Relaxed structures: La0.5Bi0.5InO3/KTaO3 on SrSnO3(001)

Each layer is strained to the substrate's lattice, and an alloy is one ordered cell. In a superlattice, the layers' middles were held while the interfaces relaxed.

Bulk La0.5Bi0.5InO3, strained in its (001) plane, started from a⁻a⁻c⁺ tilts (La0.5Bi0.5InO3), relaxed in r2SCAN:
{"group": "P2_1/m", "cell": {"a": 5.723, "b": 8.392, "c": 5.723, "beta": 90.0}, "sites": [["Bi", "2e", 0.0133, 0.25, 0.5366], ["In", "2a", 0, 0, 0], ["In", "2d", 0.5, 0, 0.5], ["La", "2e", 0.4911, 0.25, 0.0439], ["O", "2e", 0.1055, 0.75, 0.04], ["O", "2e", 0.3732, 0.75, 0.5362], ["O", "4f", 0.1915, 0.069, 0.3072], ["O", "4f", 0.3169, 0.0493, 0.8118]]}

Bulk La0.5Bi0.5InO3, strained in its (001) plane, started from a⁻a⁻c⁻ tilts (La0.5Bi0.5InO3), relaxed in r2SCAN:
{"group": "Pmma", "cell": {"a": 8.483, "b": 5.723, "c": 5.723}, "sites": [["Bi", "2e", 0.25, 0, 0.9589], ["In", "2b", 0, 0.5, 0], ["In", "2c", 0, 0, 0.5], ["La", "2f", 0.25, 0.5, 0.5152], ["O", "2e", 0.25, 0, 0.3789], ["O", "2f", 0.25, 0.5, 0.1158], ["O", "8l", 0.0746, 0.2488, 0.7504]]}

A superlattice of the two layers (6 Bi, 13 In, 11 K, 7 La, 72 O and 11 Ta atoms), relaxed in r2SCAN:
120
Lattice="5.723 0 0 0 5.723 0 0 0 49.1129" pbc="T T T"
O 4.69 4.023 0.004
O 0.112 0.016 1.923
K 0.043 2.825 2.034
K 2.876 5.689 2.023
O 2.75 2.861 2.059
O 4.288 1.423 3.947
Ta 2.96 2.845 3.949
O 4.291 4.285 3.944
O 1.414 1.4 4.012
O 1.404 4.301 4.008
Ta 0.102 5.707 3.999
K 0.025 2.856 5.968
O 2.862 2.86 5.968
K 2.891 5.717 5.967
O 5.701 5.719 5.955
Ta 0 0 7.941
O 1.431 1.431 7.941
O 4.292 1.431 7.941
Ta 2.861 2.861 7.941
O 1.431 4.292 7.941
O 4.292 4.292 7.941
O 0 0 9.926
K 2.862 0 9.926
K 0 2.861 9.926
O 2.861 2.862 9.926
Ta 0 0 11.912
O 1.431 1.431 11.912
O 4.292 1.431 11.911
Ta 2.861 2.861 11.912
O 1.431 4.292 11.912
O 4.292 4.292 11.911
O 0 0 13.897
K 2.861 0 13.897
K 0 2.862 13.897
O 2.862 2.861 13.897
Ta 5.722 0.111 15.882
O 1.411 1.417 15.858
O 4.298 1.417 15.898
Ta 2.849 2.972 15.878
O 1.432 4.278 15.861
O 4.27 4.277 15.903
K 2.84 0.068 17.83
K 5.722 2.921 17.844
O 2.772 2.832 17.858
O 0.057 5.706 17.862
O 4.266 1.411 19.739
O 4.27 4.303 19.723
Ta 2.878 3.004 19.848
Ta 5.674 0.116 19.861
O 1.428 1.396 20.007
O 1.479 4.347 19.994
O 3.113 2.777 21.733
O 5.367 5.66 21.759
K 0.021 2.98 21.909
La 2.812 0.249 21.996
O 1.339 1.534 23.482
O 1.897 4.63 23.621
In 2.871 2.834 23.975
In 0.083 5.676 23.984
O 3.998 1.039 24.2
O 4.643 3.952 24.513
Bi 5.689 2.646 26.044
La 2.938 5.485 25.992
O 0.626 0.197 26.09
O 2.167 3.07 26.072
O 4.663 3.945 27.557
O 3.932 1.078 27.686
In 2.889 2.862 28.146
In 0.015 5.715 28.15
O 1.831 4.634 28.578
O 1.114 1.755 28.72
La 2.815 0.252 30.237
O 3.603 2.648 30.236
Bi 0.094 3.072 30.226
O 5.121 5.496 30.234
O 1.096 1.758 31.749
O 1.814 4.646 31.914
In 0 0 32.328
In 2.861 2.861 32.328
O 3.909 1.077 32.742
O 4.627 3.965 32.907
O 0.604 0.229 34.426
Bi 5.647 2.652 34.426
O 2.136 3.069 34.426
La 2.913 5.472 34.426
O 4.627 3.965 35.946
O 3.909 1.077 36.111
In 0 0 36.525
In 2.861 2.861 36.525
O 1.814 4.646 36.938
O 1.096 1.758 37.103
La 2.81 0.251 38.623
O 3.587 2.654 38.623
Bi 0.076 3.071 38.623
O 5.119 5.494 38.623
O 1.097 1.761 40.131
O 1.811 4.65 40.301
In 5.719 0.008 40.712
In 2.859 2.867 40.713
O 3.909 1.089 41.142
O 4.617 3.979 41.319
O 0.604 0.241 42.789
Bi 5.634 2.672 42.831
O 2.125 3.077 42.8
La 2.911 5.479 42.825
O 4.637 3.962 44.382
O 3.901 1.066 44.542
In 0.022 0.032 44.875
In 2.811 2.86 44.888
O 1.827 4.678 45.265
O 1.122 1.733 45.51
La 2.782 0.257 46.958
O 3.469 2.739 46.965
O 5.241 5.478 47.008
Bi 5.653 3.158 47.091
O 1.162 1.532 48.644
O 1.597 4.576 48.658
Ta 5.66 0.011 49.106
O 4.095 1.08 49.089
In 2.864 2.893 49.08
